Relaxed structures: Nb(110) on Ta2C(01−12) (anti-CdI2 structure)

The metal film is strained to fit the substrate, and the learned potential PET-MAD placed it. DFT then relaxed the substrate's upper half and the film's two nearest planes, with the rest of the film rigid.

The substrate's slab alone (20 C and 40 Ta atoms), relaxed in r2SCAN+rVV10:
60
Lattice="0 7.2948 0 -12.4113 0 0 0 0 27.5881" pbc="T T F"
Ta -10.859 5.422 5.5
Ta -7.756 5.422 5.5
Ta -4.653 5.422 5.5
Ta -1.55 5.422 5.5
C -9.307 3.929 5.597
C -6.204 3.929 5.597
C -3.102 3.929 5.597
C 0.001 3.929 5.597
Ta -10.858 2.494 6.101
Ta -7.756 2.494 6.101
Ta -4.653 2.494 6.101
Ta -1.55 2.494 6.101
Ta -9.308 0.162 7.157
Ta -6.205 0.162 7.157
Ta -3.102 0.162 7.157
Ta 0.001 0.162 7.157
C -10.859 5.945 7.527
C -7.756 5.945 7.527
C -4.653 5.945 7.527
C -1.551 5.945 7.527
Ta -9.308 4.449 7.847
Ta -6.205 4.449 7.847
Ta -3.102 4.449 7.847
Ta 0.001 4.449 7.847
Ta -10.86 2.131 8.99
Ta -7.757 2.131 8.99
Ta -4.654 2.131 8.99
Ta -1.551 2.131 8.99
C -9.308 0.624 9.308
C -6.206 0.624 9.308
C -3.103 0.624 9.308
C 0 0.624 9.308
Ta -10.86 6.411 9.625
Ta -7.757 6.411 9.625
Ta -4.654 6.411 9.625
Ta -1.551 6.411 9.625
Ta -9.308 4.094 10.77
Ta -6.205 4.094 10.77
Ta -3.102 4.094 10.77
Ta 0.001 4.094 10.77
C -10.859 2.598 11.089
C -7.756 2.598 11.089
C -4.653 2.598 11.089
C -1.551 2.598 11.089
Ta -9.308 1.086 11.457
Ta -6.205 1.086 11.457
Ta -3.102 1.086 11.457
Ta 0 1.086 11.457
Ta -10.858 6.049 12.517
Ta -7.755 6.049 12.517
Ta -4.652 6.049 12.517
Ta -1.55 6.049 12.517
C -12.41 4.615 13.02
C -9.307 4.615 13.02
C -6.204 4.615 13.02
C -3.101 4.615 13.02
Ta -10.859 3.12 13.115
Ta -7.756 3.12 13.115
Ta -4.653 3.12 13.115
Ta -1.55 3.12 13.115

The strained film alone (44 Nb atoms), relaxed in r2SCAN+rVV10:
44
Lattice="0 7.2948 0 -12.4113 0 0 0 0 27.5881" pbc="T T F"
Nb -8.492 0.311 15.457
Nb -11.877 0.975 15.457
Nb -2.85 1.638 15.457
Nb -6.235 2.301 15.457
Nb -9.62 2.964 15.457
Nb -0.594 3.627 15.457
Nb -3.979 4.29 15.457
Nb -7.364 4.954 15.457
Nb -10.748 5.617 15.457
Nb -1.722 6.28 15.457
Nb -5.107 6.943 15.457
Nb -10.187 0.645 17.558
Nb -1.161 1.308 17.558
Nb -4.546 1.971 17.558
Nb -7.931 2.634 17.558
Nb -11.315 3.297 17.558
Nb -2.289 3.961 17.558
Nb -5.674 4.624 17.558
Nb -9.059 5.287 17.558
Nb -0.032 5.95 17.558
Nb -3.417 6.613 17.558
Nb -6.802 7.276 17.558
Nb -8.496 0.315 19.806
Nb -11.881 0.978 19.806
Nb -2.855 1.641 19.806
Nb -6.24 2.304 19.806
Nb -9.624 2.967 19.806
Nb -0.598 3.63 19.806
Nb -3.983 4.294 19.806
Nb -7.368 4.957 19.806
Nb -10.753 5.62 19.806
Nb -1.726 6.283 19.806
Nb -5.111 6.946 19.806
Nb -10.189 0.646 22.137
Nb -1.162 1.309 22.137
Nb -4.547 1.973 22.137
Nb -7.932 2.636 22.137
Nb -11.317 3.299 22.137
Nb -2.291 3.962 22.137
Nb -5.676 4.625 22.137
Nb -9.06 5.288 22.137
Nb -0.034 5.952 22.137
Nb -3.419 6.615 22.137
Nb -6.804 7.278 22.137
